Relaxed structures from a DFT study of a Si dangling bond (backed by three N) near the interface of Si3N4 on the polar faces of Al0.25Ga0.75N

They can include metastable forms and reference structures, such as a clean host or a free molecule. Learned potentials proposed many of the starting structures, and made any amorphous part.

A reaction's end (Al20ClGa55H21N146Si50, net moment 1 μB), relaxed in r2SCAN:
293
Lattice="11.4786 0 0 -0.4415 11.4701 0 -0.3003 -0.2072 23.7841" pbc="T T T"
H 7.301 10.309 0.023
N 10.198 1.206 0.473
N 0.052 6.641 0.525
N 9.184 4.414 0.67
N 6.096 5.044 0.747
N 6.991 1.994 0.783
N 3.837 2.721 0.82
N 0.748 3.521 0.828
N 10.572 9.694 0.821
N 4.309 11.086 0.772
N 1.64 0.433 0.945
N 8.318 7.388 0.92
N 2.131 8.925 0.875
N 5.305 8.102 0.985
N 7.486 10.444 1.007
Ga 8.745 2.506 1.234
N 3.058 5.784 1.206
Ga 10.147 7.87 1.324
Al 9.26 10.983 1.314
Ga 6.542 0.288 1.415
Ga 3.37 0.893 1.428
Al 0.396 1.681 1.35
Ga 5.694 3.21 1.387
Ga 10.953 4.882 1.39
Ga 7.846 5.587 1.432
Al 4.805 6.319 1.413
Ga 1.736 7.111 1.415
Al 0.842 10.21 1.421
Ga 2.546 4 1.486
Ga 3.918 9.349 1.516
Ga 7.033 8.664 1.581
N 8.796 2.524 3.246
N 9.236 10.949 3.233
N 0.362 1.768 3.267
N 5.666 3.334 3.348
N 10.971 4.856 3.304
N 10.113 7.852 3.288
N 0.865 10.092 3.329
N 6.534 0.216 3.366
N 3.497 0.966 3.377
N 2.578 4.058 3.416
N 7.832 5.558 3.359
N 4.834 6.343 3.361
N 1.734 7.129 3.393
N 3.901 9.336 3.439
N 6.97 8.63 3.481
Ga 1.69 0.46 3.92
Ga 10.102 1.252 3.941
Ga 7.002 2.024 3.923
Ga 9.204 4.295 3.945
Al 3.054 5.841 3.925
Ga 10.552 9.66 3.932
Ga 3.918 2.757 3.993
Ga 0.797 3.526 3.975
Al 6.093 5.07 3.965
Ga -0.036 6.616 4.001
Ga 8.345 7.349 3.982
Al 5.227 8.09 4.014
Al 2.142 8.877 4.009
Ga 7.465 10.453 3.979
Ga 4.352 11.157 4.038
N 3.003 5.851 5.847
N 1.698 0.47 5.892
N 10.102 1.236 5.892
N 6.991 1.966 5.896
N 3.9 2.758 5.93
N 0.777 3.552 5.923
N 9.257 4.307 5.895
N 6.111 5.051 5.851
N -0.028 6.564 5.946
N 8.344 7.365 5.916
N 5.196 8.136 5.893
N 2.166 8.862 5.905
N 10.539 9.659 5.882
N 7.427 10.468 5.928
N 4.373 11.14 5.987
Al 6.551 0.224 6.534
Ga 8.764 2.506 6.51
Ga 5.675 3.268 6.532
Ga 2.574 4.059 6.524
Al 10.983 4.808 6.525
Ga 7.877 5.563 6.495
Ga 4.78 6.327 6.516
Al 1.725 7.102 6.493
Ga 10.118 7.882 6.537
Ga 6.982 8.651 6.502
Al 3.898 9.374 6.524
Ga 9.216 10.925 6.545
Ga 3.457 0.972 6.566
Ga 0.388 1.744 6.561
Ga 0.834 10.155 6.553
N 6.538 0.222 8.435
N 10.993 4.794 8.418
N 7.828 5.557 8.429
N 1.728 7.1 8.38
N 6.947 8.63 8.445
N 3.924 9.334 8.412
N 3.423 1.007 8.526
N 0.419 1.705 8.529
N 8.759 2.506 8.45
N 5.633 3.289 8.488
N 2.613 4.011 8.482
N 4.83 6.319 8.473
N 10.109 7.916 8.475
N 0.849 10.197 8.523
N 9.215 10.919 8.494
Ga 9.2 4.315 9.028
Al 6.108 5.036 9.049
Ga -0.037 6.606 9.027
Ga 8.316 7.364 9.012
Al 5.224 8.095 9.027
Ga 10.088 1.24 9.11
Ga 6.982 2.003 9.091
Al 3.901 2.761 9.103
Ga 0.843 3.521 9.134
Ga 3.023 5.819 9.09
Ga 2.156 8.862 9.112
Ga 7.43 10.412 9.082
Ga 4.31 11.139 9.065
Al 1.72 0.458 9.171
Ga 10.562 9.698 9.192
N 9.193 4.314 10.948
N 6.127 5.003 10.94
N -0.018 6.643 10.946
N 8.342 7.383 10.918
N 5.208 8.089 10.912
N 3.903 2.768 11.001
N 2.964 5.843 11.034
N 7.431 10.412 11.041
N 4.261 11.051 11.003
N 1.688 0.457 11.095
N 10.068 1.297 11.052
N 7.038 1.983 11.06
N 0.817 3.496 11.13
N 2.179 8.808 11.077
N 10.558 9.758 11.207
Ga 10.965 4.868 11.524
Ga 6.465 0.168 11.584
Al 8.784 2.58 11.575
Ga 5.67 3.232 11.631
Ga 7.859 5.622 11.578
Ga 4.782 6.274 11.553
Ga 10.096 7.903 11.597
Ga 6.981 8.598 11.558
Al 3.927 9.269 11.606
Ga 3.477 0.971 11.709
Al 0.35 1.708 11.654
Al 1.668 7.072 11.673
Ga 2.602 4.06 11.782
Ga 9.129 11.027 11.758
Ga 0.943 10.118 11.868
H 0.223 1.504 13.229
H 3.729 1.129 13.288
N 6.089 0.002 13.412
N 8.937 2.943 13.38
N 10.786 5.2 13.446
N 5.002 6.108 13.448
N 6.972 8.28 13.442
N 8.068 5.769 13.491
N 1.387 7.15 13.542
N 9.985 7.818 13.487
N 4.052 8.692 13.551
N 5.571 3.141 13.72
N 2.947 4.276 13.654
N 9.017 -0.007 13.795
N 1.571 9.831 13.808
H 6.543 3.39 13.941
H -0.023 4.535 13.867
Si 9.14 4.564 13.929
H 4.254 9.625 13.949
Si 8.388 7.415 13.998
Si 5.482 7.617 14.037
Si -0.223 6.84 14.107
Si 4.55 4.655 14.208
H 0.439 2.648 14.282
Si 2.376 8.34 14.311
H 9.317 10.97 14.349
Si 5.594 1.336 14.437
Si 6.951 11.178 14.476
Si 8.831 1.718 14.559
N 0.544 3.386 14.991
N 7.252 1.38 15.136
Si 2.166 3.894 15.115
Si 0.887 10.602 15.101
N 1.518 0.803 15.372
N 10.661 10.647 15.52
N 9.192 4.315 15.595
N 3.363 2.731 15.697
N 5.68 7.648 15.748
N 8.455 7.854 15.702
N 4.649 0.453 15.757
N 10.087 1.832 15.761
N 6.579 10.168 15.776
N 4.702 4.83 15.939
N -0.398 6.785 15.854
Si 10.608 3.453 16.015
N 2.798 8.039 15.999
Si -0.108 0.804 16.129
Si 3.017 1.171 16.137
H 9.035 5.107 16.205
N 1.942 5.246 16.246
Si 7.027 8.582 16.288
Si 9.791 7.577 16.739
Si 4.363 7.918 16.743
N 1.272 10.014 16.738
Si 4.535 3.335 16.827
Si 5.259 10.853 16.764
H 6.419 2.052 16.905
Si 0.485 5.748 16.991
Si 3.436 5.383 17.055
Si -0.378 10.192 17.14
Si 2.5 9.16 17.439
N 4.235 9.569 17.374
N 11.065 4.204 17.454
N 5.693 2.352 17.562
H 6.785 6.036 17.685
N 2.599 1.341 17.788
N 10.278 8.916 17.777
N -0.153 0.309 17.852
N 9.373 6.426 17.927
N 4.052 6.693 17.946
N 6.85 0.107 18.015
N 3.494 3.987 18.046
N 7.077 8.758 18
H 2.04 0.604 18.191
N 0.565 6.758 18.412
H 8.748 2.124 18.478
Si 7.904 5.978 18.637
Si 7.364 10.349 18.727
Si 2.663 2.724 18.791
Si 10.052 3.879 18.888
Si 5.916 1.259 18.987
N 9.635 2.197 18.972
N 8.343 4.411 19.167
Si 10.541 6.509 19.212
N 2.096 8.841 19.172
Si 10.356 0.678 19.269
N 8.967 10.67 19.354
Si 10.092 9.293 19.48
Si 6.489 8.115 19.563
Si 4.257 6.27 19.674
N 4.971 -0.062 19.794
N 1.27 3.016 19.801
Si 1.576 7.258 19.753
N 10.909 4.973 19.916
N 3.774 2.309 20.01
N 5.418 4.897 20.018
N 2.515 5.826 20.03
N 7.48 6.845 20.096
N 4.88 7.923 20.108
N 6.385 2.457 20.202
N 9.863 7.772 20.15
N 6.633 9.745 20.167
Si 7.125 4.005 20.28
N 2.131 0.311 20.357
Si 1.107 4.648 20.437
N -0.04 9.88 20.433
Si 1.708 10.055 20.42
Si 3.765 0.731 20.647
Si 4.893 3.364 20.602
Si 4.772 9.727 20.649
Si 1.123 1.594 20.897
N 10.983 0.928 20.992
H -0.399 10.692 20.953
N 0.657 7.356 21.348
Si 8.675 7.367 21.315
H 0.115 8.218 21.304
N 3.133 9.892 21.51
Si 7.251 10.087 21.767
N 8.366 0.277 22.014
N 7.395 4.228 22.013
N 0.762 4.824 22.163
N 9.543 6.027 22.21
N 8.195 8.739 22.177
H 7.564 0.825 22.348
N 4.071 0.936 22.327
N 4.557 3.637 22.27
H 5.796 6.149 22.341
N 5.525 10.144 22.255
Si 9.809 1.249 22.364
N 1.677 2.3 22.382
N 10.128 3.025 22.377
Si -0.164 6.245 22.47
Si 8.979 4.388 22.671
Si 5.828 4.75 22.766
Cl 3.302 6.58 22.809
Si 4.047 10.822 22.802
Si 3.441 2.418 22.876
Si 0.377 3.346 22.88
H 1.934 8.654 23.641
H 10.226 9.467 23.58
H 7.943 7.356 23.696
H 5.002 7.938 23.747

A reaction's end (Al20ClGa55H21N146Si50, net moment 1 μB), relaxed in r2SCAN:
293
Lattice="11.4786 0 0 -0.4415 11.4701 0 -0.3003 -0.2072 23.7841" pbc="T T T"
H 5.272 8.215 0.032
H 7.285 10.282 0.014
N 10.2 1.199 0.463
N 0.049 6.637 0.513
N 9.173 4.407 0.662
N 6.98 1.981 0.763
N 3.826 2.718 0.815
N 0.754 3.524 0.821
N 6.098 4.992 0.789
N 2.126 8.909 0.845
N 10.556 9.684 0.813
N 4.3 11.08 0.76
N 1.635 0.42 0.931
N 3.099 5.812 0.855
N 8.285 7.38 0.913
N 5.229 8.104 1.042
N 7.469 10.423 0.997
Ga 8.738 2.487 1.246
Al 0.393 1.672 1.344
Ga 10.126 7.861 1.323
Al 9.246 10.977 1.31
Ga 6.537 0.276 1.414
Ga 3.357 0.885 1.432
Ga 5.684 3.153 1.436
Ga 10.941 4.874 1.395
Ga 1.727 7.101 1.405
Al 0.823 10.198 1.411
Ga 2.551 4.029 1.473
Ga 7.859 5.574 1.454
Al 4.826 6.298 1.456
Ga 7.006 8.654 1.593
Ga 3.878 9.379 1.553
N 9.223 10.941 3.228
N 0.36 1.759 3.26
N 8.778 2.519 3.254
N 10.96 4.843 3.307
N 10.103 7.842 3.285
N 0.856 10.073 3.318
N 6.521 0.207 3.365
N 3.486 0.963 3.377
N 5.653 3.316 3.37
N 2.578 4.085 3.383
N 7.813 5.554 3.369
N 4.788 6.316 3.351
N 1.754 7.1 3.353
N 6.95 8.616 3.487
N 3.879 9.339 3.462
Ga 1.679 0.446 3.923
Ga 10.093 1.247 3.938
Ga 6.999 2.008 3.949
Ga 10.538 9.652 3.932
Ga 3.897 2.754 3.999
Ga 0.791 3.519 3.969
Ga 9.193 4.285 3.959
Al 6.081 5.053 3.978
Al 3.036 5.829 3.984
Ga -0.044 6.603 3.99
Ga 8.337 7.344 3.994
Al 5.206 8.086 4.018
Al 2.127 8.865 4.013
Ga 7.456 10.446 3.986
Ga 4.343 11.162 4.053
N 1.692 0.46 5.891
N 10.096 1.229 5.891
N 6.981 1.958 5.913
N 3.886 2.755 5.932
N 0.777 3.545 5.918
N 9.25 4.303 5.907
N 6.098 5.048 5.857
N 2.993 5.845 5.873
N -0.027 6.559 5.937
N 8.335 7.359 5.923
N 5.184 8.125 5.893
N 2.155 8.847 5.904
N 10.533 9.653 5.883
N 7.417 10.462 5.933
N 4.365 11.134 5.996
Al 6.543 0.216 6.547
Ga 8.761 2.499 6.516
Ga 5.665 3.261 6.54
Ga 2.562 4.047 6.544
Al 10.98 4.803 6.524
Ga 7.871 5.557 6.505
Ga 4.776 6.323 6.536
Al 1.713 7.098 6.511
Ga 10.113 7.876 6.536
Ga 6.974 8.646 6.507
Al 3.888 9.366 6.526
Ga 9.21 10.92 6.547
Ga 3.447 0.966 6.573
Ga 0.381 1.736 6.562
Ga 0.824 10.148 6.558
N 6.533 0.217 8.445
N 10.992 4.791 8.418
N 7.822 5.553 8.437
N 1.724 7.097 8.39
N 6.942 8.627 8.45
N 3.92 9.329 8.414
N 3.419 1.005 8.531
N 0.417 1.701 8.532
N 8.756 2.503 8.456
N 5.626 3.287 8.495
N 2.609 4.007 8.495
N 4.826 6.317 8.485
N 10.106 7.911 8.475
N 0.847 10.195 8.528
N 9.212 10.916 8.496
Ga 9.198 4.312 9.028
Ga -0.043 6.603 9.03
Ga 8.313 7.361 9.014
Al 5.221 8.094 9.033
Ga 10.086 1.236 9.113
Ga 6.98 2.001 9.094
Al 3.897 2.757 9.11
Ga 0.837 3.516 9.139
Al 6.105 5.033 9.056
Ga 3.019 5.816 9.096
Ga 2.152 8.86 9.117
Ga 7.428 10.409 9.085
Ga 4.305 11.135 9.068
Al 1.716 0.457 9.177
Ga 10.558 9.695 9.192
N 6.128 5.003 10.946
N -0.017 6.641 10.95
N 8.344 7.382 10.921
N 5.21 8.09 10.917
N 3.904 2.764 11.005
N 9.194 4.314 10.951
N 2.964 5.842 11.038
N 7.432 10.412 11.044
N 4.259 11.05 11.006
N 1.689 0.458 11.103
N 10.069 1.297 11.056
N 7.04 1.983 11.063
N 0.816 3.495 11.136
N 2.181 8.806 11.081
N 10.56 9.757 11.209
Ga 10.965 4.867 11.525
Ga 6.465 0.168 11.579
Al 8.786 2.58 11.576
Ga 5.671 3.231 11.629
Ga 7.861 5.621 11.579
Ga 4.782 6.275 11.552
Ga 10.099 7.903 11.595
Ga 6.985 8.599 11.558
Al 3.928 9.269 11.607
Ga 3.48 0.971 11.713
Al 0.349 1.708 11.658
Al 1.669 7.071 11.672
Ga 2.602 4.057 11.777
Ga 9.132 11.026 11.755
Ga 0.943 10.117 11.865
H 0.219 1.512 13.235
H 3.757 1.14 13.295
N 6.09 0.007 13.408
N 8.94 2.948 13.383
N 5.003 6.111 13.448
N 6.981 8.282 13.444
N 10.791 5.202 13.451
N 8.073 5.772 13.495
N 1.395 7.151 13.541
N 9.994 7.819 13.487
N 2.951 4.273 13.647
N 4.06 8.694 13.552
N 5.575 3.146 13.716
N 9.018 0.003 13.799
N 1.579 9.832 13.804
H 6.547 3.394 13.938
H -0.018 4.535 13.867
Si 9.145 4.567 13.931
H 4.263 9.628 13.947
Si 8.398 7.416 13.995
Si 5.491 7.618 14.033
Si -0.213 6.842 14.106
Si 4.554 4.654 14.198
H 0.432 2.647 14.28
Si 2.383 8.344 14.303
H 9.315 10.975 14.349
Si 5.588 1.343 14.424
Si 6.952 11.191 14.469
Si 8.831 1.724 14.559
N 0.546 3.382 14.993
N 7.248 1.389 15.131
Si 2.168 3.89 15.102
Si 0.894 10.605 15.092
N 1.523 0.807 15.357
N 10.668 10.647 15.516
N 9.199 4.321 15.6
N 3.366 2.733 15.693
N 5.694 7.654 15.745
N 8.47 7.86 15.7
N 4.653 0.462 15.755
N 10.087 1.836 15.764
N 6.583 10.179 15.765
N 4.71 4.83 15.929
N -0.382 6.795 15.858
Si 10.613 3.456 16.019
N 2.802 8.045 15.991
Si -0.103 0.809 16.115
Si 3.02 1.172 16.126
H 9.045 5.118 16.204
N 1.944 5.249 16.223
Si 7.042 8.596 16.27
Si 9.809 7.589 16.737
Si 4.369 7.929 16.725
N 1.286 10.028 16.733
Si 4.537 3.34 16.822
Si 5.267 10.863 16.753
H 6.419 2.064 16.898
Si 3.436 5.385 17.024
Si 0.5 5.751 16.986
Si -0.364 10.201 17.136
Si 2.509 9.167 17.428
N 4.244 9.577 17.358
N 11.076 4.211 17.458
N 5.699 2.365 17.563
H 6.82 6.049 17.669
N -0.14 0.32 17.841
N 2.597 1.344 17.777
N 10.309 8.917 17.783
N 9.405 6.436 17.93
N 4.043 6.694 17.914
N 6.866 0.124 18.005
N 3.484 4 18.033
N 7.116 8.786 17.978
H 2.037 0.608 18.179
H 8.769 2.14 18.444
N 0.611 6.74 18.426
Si 7.932 5.998 18.632
Si 7.392 10.373 18.711
Si 2.663 2.73 18.772
Si 10.07 3.887 18.897
Si 5.933 1.271 18.98
N 9.643 2.208 18.961
N 8.363 4.435 19.188
Si 10.573 6.513 19.212
N 2.103 8.85 19.164
Si 10.372 0.691 19.256
N 8.992 10.678 19.345
Si 6.514 8.15 19.519
Si 10.117 9.298 19.485
Si 4.282 6.286 19.621
N 4.983 -0.055 19.782
N 1.288 3.028 19.801
Si 1.614 7.268 19.766
N 5.434 4.875 19.936
N 10.935 4.98 19.929
N 3.786 2.31 19.982
N 4.886 7.978 19.988
N 2.577 5.862 20.111
N 7.493 6.878 20.076
N 6.654 9.77 20.148
N 6.4 2.466 20.21
N 9.906 7.77 20.16
N 2.145 0.314 20.347
Si 7.102 4.039 20.254
Si 1.133 4.655 20.447
N -0.023 9.885 20.446
Si 1.72 10.059 20.414
Si 3.776 0.74 20.628
Si 4.896 3.367 20.57
Si 4.791 9.743 20.61
Si 1.129 1.593 20.882
N 10.993 0.94 20.968
H -0.381 10.699 20.96
Si 8.692 7.384 21.304
N 0.717 7.365 21.394
H 0.185 8.237 21.36
N 3.144 9.863 21.501
Si 7.268 10.1 21.752
N 8.372 0.286 22.001
N 7.348 4.297 22.021
N 0.804 4.836 22.18
N 9.543 6.026 22.198
N 8.221 8.759 22.159
N 5.532 10.131 22.235
H 7.571 0.836 22.333
N 4.073 0.919 22.313
N 4.526 3.612 22.253
Cl 5.248 6.526 22.336
Si 9.826 1.24 22.365
N 1.673 2.296 22.373
N 10.12 3.037 22.364
Si -0.166 6.249 22.472
Si 8.968 4.401 22.674
Si 5.814 4.599 22.845
Si 4.05 10.802 22.789
Si 3.419 2.379 22.876
Si 0.369 3.344 22.876
H 2.756 5.575 23.616
H 1.911 8.694 23.608
H 10.204 9.459 23.571
H 7.912 7.341 23.687

A reaction's end (Al20ClGa55H21N146Si50, net moment 1 μB), relaxed in r2SCAN:
293
Lattice="11.4786 0 0 -0.4415 11.4701 0 -0.3003 -0.2072 23.7841" pbc="T T T"
H 7.166 10.469 0.048
N 7.064 2.551 0.288
N 10.174 1.234 0.471
N 0.059 6.663 0.522
N 9.25 4.503 0.663
N 0.757 3.52 0.84
N 6.135 4.996 0.77
N 10.529 9.712 0.828
N 4.231 11.02 0.778
N 1.605 0.422 0.942
N 3.813 2.679 0.859
N 8.296 7.425 0.929
N 2.106 8.901 0.861
N 5.298 8.133 1.001
N 7.409 10.545 1.027
Ga 8.766 2.612 1.174
Al 4.795 6.282 1.214
Ga 10.132 7.879 1.335
Al 9.215 11.01 1.327
Al 0.385 1.686 1.367
Ga 10.995 4.91 1.409
Ga 7.831 5.614 1.448
Ga 1.743 7.088 1.436
Al 0.816 10.196 1.426
Ga 6.395 0.336 1.522
Ga 3.331 0.859 1.464
Ga 2.555 4.007 1.527
N 3.054 5.782 1.465
Ga 5.647 3.059 1.561
Ga 7.01 8.711 1.595
Ga 3.88 9.3 1.555
N 8.747 2.504 3.184
N 9.218 10.937 3.242
N 0.335 1.753 3.278
N 10.976 4.841 3.318
N 4.907 6.347 3.336
N 10.1 7.845 3.294
N 0.85 10.088 3.335
N 3.481 0.924 3.408
N 5.665 3.294 3.441
N 7.852 5.548 3.373
N 1.684 7.158 3.411
N 6.522 0.178 3.467
N 2.565 3.965 3.459
N 6.976 8.632 3.492
N 3.884 9.312 3.468
Al 3.079 5.827 3.656
Ga 1.664 0.445 3.942
Ga 10.076 1.242 3.931
Ga 9.202 4.281 3.935
Ga 10.542 9.648 3.938
Ga 6.999 1.987 3.992
Ga 3.888 2.713 4.05
Ga 0.794 3.505 4
Al 6.097 5.079 3.963
Ga -0.045 6.61 4.017
Ga 8.338 7.34 3.99
Al 5.23 8.057 4.012
Al 2.121 8.865 4.032
Ga 7.469 10.426 4.02
Ga 4.323 11.119 4.087
N 3.003 5.838 5.782
N 1.687 0.457 5.912
N 10.091 1.226 5.889
N 6.998 1.948 5.942
N 0.767 3.536 5.946
N 9.254 4.282 5.892
N 6.116 5.032 5.86
N 8.342 7.351 5.927
N 5.197 8.128 5.902
N 2.159 8.856 5.926
N 10.535 9.648 5.892
N 3.9 2.732 5.974
N -0.04 6.549 5.96
N 7.43 10.449 5.965
N 4.362 11.123 6.029
Ga 8.769 2.495 6.533
Ga 5.674 3.261 6.546
Ga 2.577 4.075 6.497
Al 10.978 4.795 6.531
Ga 7.875 5.547 6.495
Ga 4.755 6.306 6.479
Al 1.737 7.072 6.462
Ga 10.115 7.869 6.544
Ga 6.976 8.628 6.515
Al 3.894 9.351 6.539
Al 6.547 0.201 6.557
Ga 3.445 0.954 6.596
Ga 0.38 1.734 6.571
Ga 0.829 10.139 6.568
Ga 9.217 10.914 6.558
N 10.989 4.783 8.427
N 7.833 5.544 8.435
N 1.731 7.084 8.37
N 3.925 9.319 8.43
N 6.538 0.207 8.459
N 0.418 1.691 8.545
N 8.763 2.494 8.472
N 5.636 3.276 8.506
N 2.612 4.002 8.479
N 4.829 6.305 8.464
N 10.111 7.907 8.486
N 6.949 8.615 8.461
N 0.848 10.187 8.542
N 9.219 10.912 8.509
N 3.42 0.992 8.554
Ga 9.2 4.306 9.037
Al 6.108 5.029 9.043
Ga -0.03 6.596 9.021
Ga 8.319 7.35 9.016
Al 5.224 8.074 9.025
Ga 10.092 1.229 9.126
Ga 6.983 1.991 9.101
Al 3.898 2.755 9.101
Ga 0.847 3.513 9.127
Ga 3.026 5.807 9.078
Ga 2.154 8.842 9.108
Ga 7.433 10.397 9.088
Ga 4.309 11.123 9.073
Al 1.719 0.447 9.187
Ga 10.562 9.687 9.198
N 6.132 4.997 10.94
N -0.013 6.636 10.949
N 8.347 7.373 10.927
N 5.214 8.078 10.916
N 3.905 2.76 11.008
N 9.195 4.304 10.961
N 2.966 5.835 11.033
N 4.264 11.041 11.018
N 1.698 0.453 11.122
N 10.074 1.288 11.07
N 7.042 1.97 11.075
N 0.819 3.489 11.135
N 2.18 8.798 11.082
N 7.438 10.4 11.051
N 10.564 9.75 11.219
Ga 10.969 4.861 11.521
Ga 4.784 6.265 11.545
Ga 6.472 0.153 11.589
Al 8.788 2.571 11.585
Ga 5.676 3.228 11.625
Ga 7.861 5.613 11.579
Ga 10.102 7.893 11.597
Ga 6.985 8.587 11.559
Al 3.93 9.256 11.601
Ga 3.494 0.968 11.706
Al 0.355 1.706 11.666
Al 1.673 7.063 11.671
Ga 2.602 4.054 11.774
Ga 9.135 11.016 11.761
Ga 0.948 10.109 11.869
H 0.232 1.509 13.245
H 3.836 1.152 13.308
N 6.089 -0.031 13.418
N 8.939 2.938 13.392
N 5.002 6.102 13.445
N 10.792 5.196 13.45
N 8.071 5.764 13.498
N 1.395 7.149 13.547
N 9.991 7.813 13.492
N 6.977 8.276 13.451
N 4.058 8.684 13.555
N 5.575 3.138 13.716
N 2.95 4.26 13.652
N 9.015 -0.008 13.81
N 1.583 9.834 13.818
H 6.546 3.379 13.944
H -0.017 4.53 13.867
Si 9.145 4.56 13.931
H 4.268 9.621 13.938
Si 8.394 7.408 13.997
Si 5.486 7.608 14.033
Si -0.216 6.836 14.106
Si 4.555 4.645 14.194
H 0.435 2.642 14.285
Si 2.385 8.341 14.308
Si 5.559 1.317 14.407
H 9.317 10.968 14.358
Si 6.95 11.177 14.484
Si 8.821 1.714 14.567
N 0.546 3.375 15
N 7.233 1.376 15.13
Si 2.17 3.882 15.11
Si 0.901 10.608 15.108
N 1.526 0.808 15.395
N 10.674 10.648 15.526
N 9.196 4.317 15.601
N 3.374 2.728 15.708
N 5.686 7.642 15.749
N 8.463 7.851 15.708
N 4.646 0.44 15.774
N 10.08 1.829 15.775
N 6.587 10.167 15.791
N 4.709 4.83 15.927
N -0.387 6.785 15.857
Si 10.609 3.451 16.019
N 2.814 8.046 16.004
Si -0.108 0.807 16.136
Si 3.025 1.171 16.159
H 9.047 5.115 16.203
N 1.944 5.241 16.238
Si 7.032 8.576 16.277
Si 9.807 7.58 16.737
Si 4.373 7.912 16.747
N 1.288 10.022 16.749
Si 4.55 3.343 16.822
Si 5.261 10.849 16.768
H 6.425 2.053 16.863
Si 3.44 5.383 17.026
Si 0.491 5.744 16.992
Si -0.365 10.197 17.144
Si 2.508 9.151 17.439
N 4.257 9.555 17.417
N 5.729 2.374 17.547
N 11.069 4.203 17.459
H 6.794 6.056 17.708
N 2.628 1.355 17.816
N 10.286 8.92 17.777
N -0.15 0.308 17.863
N 9.391 6.435 17.933
N 4.063 6.676 17.94
N 6.865 0.11 18.022
N 3.514 4.001 18.047
N 7.068 8.752 18.004
H 2.056 0.626 18.217
N 0.582 6.758 18.413
H 8.771 2.127 18.454
Si 7.932 5.978 18.64
Si 7.373 10.351 18.725
Si 2.673 2.748 18.809
Si 10.065 3.876 18.898
Si 5.978 1.315 18.966
N 9.639 2.196 18.98
N 8.352 4.416 19.172
Si 10.564 6.509 19.214
N 2.117 8.823 19.162
Si 10.36 0.678 19.279
N 8.966 10.658 19.365
Si 6.529 8.094 19.544
Si 10.117 9.292 19.479
Si 4.241 6.105 19.623
N 4.987 0.048 19.782
N 1.253 3.01 19.794
Si 1.607 7.24 19.756
N 10.917 4.975 19.923
N 5.435 4.847 20.013
N 2.507 5.775 20.009
N 3.744 2.373 20.078
N 7.519 6.849 20.108
N 4.911 7.758 20.135
N 6.424 2.459 20.211
N 9.906 7.775 20.158
N 6.597 9.736 20.164
N 2.138 0.315 20.343
Si 7.126 4.036 20.287
Si 1.105 4.636 20.448
N -0.013 9.885 20.42
Si 1.732 10.056 20.387
Si 4.821 9.982 20.635
Si 3.749 0.779 20.664
Si 4.931 3.344 20.673
Si 1.124 1.597 20.898
H -0.369 10.694 20.946
N 10.989 0.922 20.995
H 5.05 7.571 21.152
Si 8.72 7.374 21.321
H 0.192 8.228 21.326
N 0.727 7.361 21.371
N 3.188 9.895 21.443
Si 7.276 10.102 21.78
N 8.382 0.284 22.005
N 7.46 4.231 22.012
N 0.798 4.835 22.178
N 9.587 6.052 22.195
N 8.204 8.75 22.153
N 5.542 10.214 22.25
H 7.584 0.825 22.361
N 4.013 0.873 22.351
Si 9.824 1.264 22.374
N 1.691 2.301 22.382
N 10.168 3.038 22.372
N 4.693 3.446 22.355
Si -0.122 6.261 22.494
Cl 3.936 6.487 22.607
Si 9.051 4.425 22.67
Si 4.016 10.786 22.835
Si 3.437 2.36 22.924
Si 0.407 3.353 22.903
Si 6.202 3.756 23.169
H 1.916 8.642 23.628
H 10.191 9.482 23.588
H 7.912 7.364 23.703
H 5.002 8.014 23.767
